Relaxed point defects in Ag2HgGeSe4 (Pmn21)

Each is one defect in a periodic cell, named by the atoms that it adds and removes. Nearby atoms may have rearranged, and its site needn't be the most stable one. Unless it was free, the lattice is the bulk crystal's, which may come from another functional.

One Se vacancy (Ag12Ge6Hg6Se23), relaxed in r2SCAN+rVV10:
47
Lattice="0 7.325 -6.9632 8.1563 0 -6.9632 0 -7.325 -13.9264" pbc="T T T"
Ag 6.156 -1.34 -24.148
Se 6.287 -0.944 -21.602
Hg 4.13 -2.564 -21.104
Ag 6.761 1.972 -20.983
Se 8.142 -2.382 -18.592
Se 0.086 -2.267 -18.573
Se 5.93 -6.239 -18.379
Se 4.164 -2.688 -18.367
Se 2.309 1.037 -18.394
Se 6.079 1.359 -18.355
Ge 4.093 2.427 -17.576
Ge 4.141 -4.885 -17.519
Ag 6.105 -1.108 -17.399
Ag 2.22 -1.405 -17.175
Se 3.895 2.211 -15.182
Se 4.338 -4.956 -15.134
Se 0.103 -4.461 -14.94
Se 6.42 -1.369 -14.81
Se 1.874 -0.913 -14.657
Se 8.125 2.641 -14.69
Hg 4.071 -2.426 -14.171
Hg 4.126 4.687 -14.158
Ag 2.121 -5.951 -14.055
Ag 1.413 1.991 -14.087
Ge 0.015 -2.272 -14.017
Ag 6.005 1.157 -13.937
Se 8.14 -2.213 -11.681
Se 2.088 1.341 -11.452
Se 3.881 -2.697 -11.414
Se 4.245 4.596 -11.408
Hg 0.068 -4.964 -11.274
Se 5.925 1.09 -11.301
Hg 8.079 2.565 -10.761
Ge 4.047 2.398 -10.584
Ag 2.195 5.894 -10.49
Ag 5.937 -1.484 -10.408
Ag 1.967 -1.071 -10.382
Hg 0.049 2.877 -10.343
Se 4.009 2.301 -8.189
Se 1.905 6.131 -7.885
Se 1.821 -1.431 -7.801
Se 6.29 -1.192 -7.829
Ag 6.259 1.415 -7.076
Ge 0.009 -2.96 -7.033
Ge 0.031 4.919 -7.027
Ag 2.001 1.066 -6.887
Se 2.216 1.177 -4.256
